Relaxed surfaces of LaCoNi4 (Cmmm)

Miller indices refer to the conventional cell with roughly a = 5.0 Å, b = 8.7 Å, c = 4.0 Å. A slab's termination, or an adsorbate's site, needn't be the most stable one. Unless it was free, the lattice is the bulk crystal's, which may come from another functional.

A (110) slab (3 Co, 3 La and 12 Ni atoms, net moment 10.4 μB), relaxed in r2SCAN with the first 6 atoms held:
18
Lattice="3.9582 0 0 0 4.9256 0 0 0 27.2782" pbc="T T F"
Ni 1.979 0.204 12.197
La 0 2.667 12.197
Ni 0 0.216 13.69
Ni 1.979 1.537 14.386
Co 1.979 4 14.386
Ni 0 2.858 15.081
La 0 0.019 7.789
Ni 1.979 2.532 7.968
Ni 0 2.52 9.314
Co 1.979 1.34 9.975
Ni 1.979 3.847 9.995
Ni 0 0.201 10.642
La 0 0.421 16.561
Ni 1.979 2.852 16.582
Ni 0 2.891 18.325
Ni 1.979 4.145 18.682
Co 1.979 1.691 18.827
Ni 0 0.415 19.215

A (010) slab (3 Co, 3 La and 12 Ni atoms, net moment 10.3 μB), relaxed in r2SCAN with the first 6 atoms held:
18
Lattice="3.9582 0 0 0 5.1253 0 0 0 26.9223" pbc="T T F"
Ni 0 2.563 12.027
Ni 1.979 1.281 12.793
Ni 1.979 3.844 12.793
Ni 0 0 13.559
Co 1.979 0 14.896
La 0 2.563 14.896
Ni 0 0 8.149
Ni 1.979 1.237 8.667
Ni 1.979 3.888 8.667
Ni 0 2.563 8.909
Co 1.979 2.563 10.603
La 0 0 10.733
Ni 0 0 16.285
Ni 1.979 1.236 17.03
Ni 1.979 3.889 17.03
Ni 0 2.563 17.737
Co 1.979 2.563 18.979
La 0 0 19.067

A (131) slab (10 Co, 10 La and 40 Ni atoms, net moment 34 μB), relaxed in r2SCAN:
60
Lattice="8.7635 0 0 0.229 9.3209 0 0 0 26.0873" pbc="T T F"
Ni 8.609 0.284 8.217
La 4.311 2.009 8.682
La 8.76 6.727 8.655
Ni 1.316 2.011 8.925
Co 2.257 8.988 8.917
Ni 7.186 2.023 8.966
Co 6.566 4.342 8.961
Ni 2.065 4.376 8.99
Ni 5.772 6.637 8.977
Ni 2.922 6.657 8.998
Ni 6.65 8.996 8.979
Ni 4.4 8.432 9.822
Ni 8.68 3.765 9.882
Ni 2.76 0.871 10.81
Ni 5.58 0.795 10.949
Co 2.035 3.097 10.932
Ni 7.246 5.522 10.862
Co 6.525 7.747 10.937
La 8.567 0.768 11.028
Ni 6.364 3.109 10.975
La 4.285 5.422 10.992
Ni 1.305 5.465 10.972
Ni 2.102 7.76 10.973
Ni 4.162 2.483 11.948
Ni 8.653 7.133 11.984
Ni 1.905 1.796 13.044
Co 6.286 1.796 13.044
Ni 2.641 4.167 12.95
Co 2.019 6.456 13.044
Ni 6.401 6.456 13.044
La 4.262 8.787 13.017
Ni 7.131 8.815 12.968
Ni 5.67 4.098 13.119
La 8.54 4.126 13.07
Ni 1.397 8.746 13.137
Ni 8.41 1.109 14.139
Ni 4.148 5.78 14.104
Ni 6.209 0.483 15.113
La 4.006 2.824 15.06
Ni 6.992 2.797 15.138
Ni 1.937 5.153 15.114
Ni 2.733 7.448 15.115
La 8.517 7.491 15.095
Co 1.774 0.495 15.155
Co 6.277 5.165 15.15
Ni 5.556 7.391 15.225
Ni 1.049 2.721 15.277
Ni 4.122 9.148 16.206
Ni 8.402 4.481 16.265
Ni 5.387 1.569 17.121
Ni 6.151 3.917 17.108
Ni 1.116 6.256 17.089
Ni 7.03 6.276 17.11
Ni 1.974 8.537 17.097
Co 6.235 8.571 17.126
Ni 2.494 1.581 17.162
Co 1.781 3.925 17.17
La 8.262 1.583 17.405
La 4.042 6.186 17.432
Ni 3.964 3.308 17.871

A (221) slab (12 Co, 12 La and 48 Ni atoms, net moment 40.9 μB), relaxed in r2SCAN:
72
Lattice="4.9256 0 0 0.4074 18.0917 0 0 0 27.1315" pbc="T T F"
La 4.909 0.108 7.916
Ni 0.255 4.95 8.72
Ni 2.896 14.032 8.691
Co 1.4 2.846 8.806
Co 4.01 11.87 8.849
Ni 3.865 2.844 8.927
Ni 0.301 7.399 8.938
Ni 1.549 11.939 8.927
Ni 2.939 16.445 8.869
Ni 2.525 0.797 9.135
Ni 0.386 9.834 9.226
La 2.72 5.72 9.502
La 0.438 14.613 9.632
Ni 2.81 10.282 10.076
Ni 0.242 1.386 10.354
Ni 1.553 8.352 10.736
Co 3.985 8.382 10.656
Co 1.77 17.414 10.674
Ni 4.249 17.437 10.681
Ni 0.229 3.852 10.763
Ni 2.867 12.866 10.761
Ni 0.247 6.273 11.021
Ni 2.919 15.331 11.011
La 0.374 11.142 11.63
La 2.684 2.155 11.658
Ni 2.869 6.951 12.203
Ni 0.616 16.004 12.218
Ni 0.209 0.37 12.62
Ni 1.55 4.922 12.592
Co 3.995 4.914 12.597
Ni 2.853 9.444 12.592
Co 1.742 13.955 12.6
Ni 4.223 13.961 12.584
Ni 0.235 2.831 12.977
Ni 2.894 11.905 13.022
La 0.4 7.696 13.575
La 3.082 16.749 13.557
Ni 0.587 12.54 14.11
Ni 2.839 3.523 14.154
Ni 1.524 1.432 14.54
Co 4.005 1.439 14.535
Ni 2.865 5.984 14.511
Co 1.739 10.491 14.532
Ni 4.184 10.485 14.547
Ni 0.629 15.001 14.539
Ni 2.865 8.442 14.914
Ni 0.613 17.494 14.928
La 0.39 4.199 15.473
La 3.107 13.303 15.502
Ni 2.827 0.08 16.11
Ni 0.562 9.114 16.121
Ni 2.845 2.501 16.368
Ni 0.615 11.579 16.37
Ni 1.928 16.094 16.395
Co 1.712 7.031 16.458
Ni 4.158 7.009 16.451
Co 4.422 16.064 16.476
Ni 2.832 4.967 16.778
Ni 0.672 14.163 17.056
La 3.043 9.833 17.5
La 0.354 0.633 17.63
Ni 3.095 14.612 17.905
Ni 0.549 5.557 17.997
Ni 4.135 3.51 18.204
Ni 1.932 12.507 18.204
Ni 3.181 17.047 18.194
Co 1.674 3.507 18.326
Ni 0.542 8 18.262
Co 4.396 12.576 18.282
Ni 2.819 1.404 18.412
Ni 0.585 10.413 18.44
La 3.09 6.246 19.216

A (041) slab (12 Co, 12 La and 48 Ni atoms, net moment 40.6 μB), relaxed in r2SCAN:
72
Lattice="5.1253 0 0 0 17.9292 0 0 0 26.784" pbc="T T F"
La 0 0.303 7.905
Ni 0 4.841 8.612
Ni 2.563 13.815 8.609
Ni 1.282 11.717 8.799
Ni 3.843 11.717 8.799
Co 2.563 16.236 8.84
Ni 1.293 2.752 8.884
Ni 3.833 2.752 8.884
Co 0 7.301 8.851
Ni 2.563 0.677 9.059
Ni 0 9.69 9.213
La 2.563 5.462 9.508
La 0 14.314 9.613
Ni 2.563 10.131 10.007
Ni 0 1.312 10.389
Ni 1.324 8.179 10.614
Ni 3.801 8.179 10.614
Co 2.563 12.585 10.626
Ni 1.232 17.135 10.583
Ni 3.893 17.135 10.583
Co 0 3.73 10.653
Ni 0 6.081 10.843
Ni 2.563 15.03 10.858
La 0 10.953 11.514
La 2.563 1.951 11.59
Ni 2.563 6.775 12.174
Ni 0 15.733 12.215
Ni 1.307 4.706 12.431
Ni 3.818 4.706 12.431
Co 2.563 9.219 12.419
Co 0 0.189 12.474
Ni 1.294 13.68 12.47
Ni 3.831 13.68 12.47
Ni 0 2.584 12.728
Ni 2.563 11.588 12.788
La 0 7.452 13.382
La 2.563 16.398 13.402
Ni 0 12.263 13.996
Ni 2.563 3.337 14.056
Co 2.563 5.733 14.31
Ni 1.269 10.17 14.314
Ni 3.857 10.17 14.314
Ni 1.256 1.215 14.353
Ni 3.87 1.215 14.353
Co 0 14.632 14.365
Ni 2.563 8.118 14.569
Ni 0 17.076 14.61
La 0 3.971 15.194
La 2.563 12.897 15.27
Ni 0 8.82 15.926
Ni 2.563 17.77 15.941
Co 2.563 2.192 16.131
Ni 1.33 6.715 16.201
Ni 3.795 6.715 16.201
Co 0 11.266 16.158
Ni 1.239 15.672 16.17
Ni 3.887 15.672 16.17
Ni 2.563 4.609 16.395
Ni 0 13.72 16.777
La 2.563 9.537 17.171
La 0 0.46 17.276
Ni 2.563 14.161 17.571
Ni 0 5.244 17.725
Ni 1.27 3.169 17.9
Ni 3.855 3.169 17.9
Co 0 7.615 17.943
Co 2.563 16.55 17.933
Ni 1.28 12.134 17.985
Ni 3.845 12.134 17.985
Ni 2.563 1.081 18.172
Ni 0 10.036 18.175
La 2.563 5.619 18.879

A (100) slab (10 Co, 10 La and 40 Ni atoms, net moment 33 μB), relaxed in r2SCAN:
60
Lattice="7.9164 0 0 0 8.413 0 0 0 28.4532" pbc="T T F"
Ni 1.979 2.169 8.157
Ni 1.979 6.244 8.157
La 0.039 4.207 8.982
La 3.919 4.207 8.982
Co 1.979 0 9.089
Co 5.937 0 9.231
Ni 3.963 1.308 9.261
Ni 7.911 1.308 9.261
Ni 3.963 7.105 9.261
Ni 7.911 7.105 9.261
Ni 5.937 2.131 10.363
Ni 5.937 6.282 10.363
Ni 1.979 2.137 10.461
Ni 1.979 6.276 10.461
Ni 3.966 2.895 11.576
Ni 7.908 2.895 11.576
Co 1.979 4.207 11.624
Co 5.937 4.207 11.609
Ni 3.966 5.518 11.576
Ni 7.908 5.518 11.576
La 3.959 0 11.728
La 7.915 0 11.728
Ni 5.937 2.139 12.946
Ni 5.937 6.275 12.946
Ni 1.979 2.126 12.956
Ni 1.979 6.288 12.956
Co 5.937 0 14.197
Ni 0 1.357 14.227
Ni 3.958 1.357 14.227
La 0 4.207 14.227
La 3.958 4.207 14.227
Ni 0 7.056 14.227
Ni 3.958 7.056 14.227
Co 1.979 0 14.256
Ni 1.979 2.139 15.507
Ni 5.937 2.126 15.497
Ni 1.979 6.275 15.507
Ni 5.937 6.288 15.497
La 0.001 0 16.725
La 3.957 0 16.725
Co 1.979 4.207 16.844
Co 5.937 4.207 16.83
Ni 0.008 2.895 16.877
Ni 3.95 2.895 16.877
Ni 0.008 5.518 16.877
Ni 3.95 5.518 16.877
Ni 5.937 2.137 17.992
Ni 5.937 6.276 17.992
Ni 1.979 2.131 18.09
Ni 1.979 6.282 18.09
Co 1.979 0 19.222
Ni 0.005 1.308 19.192
Ni 3.953 1.308 19.192
Ni 0.005 7.105 19.192
Ni 3.953 7.105 19.192
Co 5.937 0 19.364
La 3.997 4.207 19.471
La 7.877 4.207 19.471
Ni 5.937 2.169 20.296
Ni 5.937 6.244 20.296

A (130) slab (5 Co, 5 La and 20 Ni atoms, net moment 16.4 μB), relaxed in r2SCAN with the first 8 atoms held:
30
Lattice="3.9582 0 0 0 8.7635 0 0 0 27.9408" pbc="T T F"
Co 1.979 2.706 12.74
Ni 1.979 7.088 12.74
Ni 0 2.064 13.913
Ni 1.979 0.572 13.97
La 0 4.954 13.97
Ni 0 7.844 14.027
Ni 1.979 2.821 15.2
Co 1.979 7.202 15.2
Ni 1.979 7.154 7.971
Ni 0 7.899 8.948
La 0 4.822 9.044
Ni 1.979 0.487 9.185
Ni 0 1.789 9.307
Co 1.979 6.998 10.245
Ni 1.979 2.652 10.295
Ni 0 3.382 11.503
Ni 1.979 4.852 11.455
Ni 0 6.265 11.456
La 0 0.399 11.551
La 0 0.687 16.365
Ni 0 6.502 16.436
Ni 0 3.633 16.529
Ni 1.979 5.063 16.498
Co 1.979 2.945 17.69
Ni 1.979 7.246 17.671
Ni 1.979 0.814 18.706
Ni 0 2.128 18.695
La 0 5.176 18.906
Ni 0 8.177 18.955
Co 1.979 7.617 19.993

A (110) slab (12 Co, 12 La and 48 Ni atoms, net moment 40.7 μB), relaxed in r2SCAN:
72
Lattice="4.9256 0 0 0 15.8328 0 0 0 28.771" pbc="T T F"
La 0.094 11.781 7.876
La 0.021 0.108 7.983
Ni 2.57 13.884 8.024
Ni 2.614 9.903 8.082
Ni 2.54 0.008 9.399
Ni 2.654 7.945 9.41
Ni 2.569 11.89 9.36
Ni 2.664 3.936 9.48
Co 1.372 5.931 9.888
Ni 3.854 1.932 10.038
Co 1.411 1.997 9.983
Ni 3.804 5.95 10.033
Co 1.357 9.88 10.014
Ni 3.897 13.846 10.029
Co 1.387 13.85 10.018
Ni 3.882 9.926 10.056
Ni 0.153 3.955 10.342
Ni 0.186 7.9 10.417
Ni 0.247 11.88 10.7
Ni 0.238 15.826 10.717
Ni 0.21 5.935 12.139
Ni 0.22 2.009 12.173
La 2.639 3.97 12.159
La 2.649 7.897 12.168
Ni 0.22 9.865 12.197
Ni 0.251 13.849 12.233
La 2.707 11.869 12.255
La 2.698 15.827 12.255
Ni 0.236 0 13.698
Ni 0.206 3.962 13.68
Ni 0.209 7.909 13.679
Ni 0.241 11.869 13.711
Ni 1.524 5.935 14.348
Co 3.974 5.934 14.335
Ni 1.534 1.976 14.377
Co 3.998 1.976 14.375
Ni 1.54 9.892 14.394
Co 4.001 9.893 14.396
Ni 1.55 13.852 14.423
Co 4.025 13.851 14.436
Ni 2.833 3.953 15.06
Ni 2.838 7.917 15.073
Ni 2.868 11.878 15.091
Ni 2.865 15.825 15.092
La 0.367 3.953 16.516
Ni 2.823 5.932 16.539
La 0.376 7.911 16.516
Ni 2.854 1.949 16.574
Ni 2.854 9.925 16.598
La 0.435 11.886 16.612
Ni 2.864 13.851 16.632
La 0.425 15.814 16.603
Ni 2.827 3.963 18.071
Ni 2.836 7.909 18.054
Ni 2.921 11.872 18.429
Ni 2.888 15.816 18.354
Ni 4.118 2.01 18.715
Ni 4.103 5.929 18.742
Ni 4.146 9.849 18.733
Ni 4.196 13.866 18.738
Co 1.717 1.964 18.757
Co 1.686 5.934 18.753
Co 1.662 9.914 18.788
Co 1.702 13.847 18.883
Ni 0.41 11.852 19.291
Ni 0.42 0.028 19.361
Ni 0.504 3.974 19.411
Ni 0.534 7.924 19.372
Ni 0.46 1.986 20.689
Ni 0.504 5.968 20.747
La 3.053 8.025 20.788
La 2.98 3.865 20.895
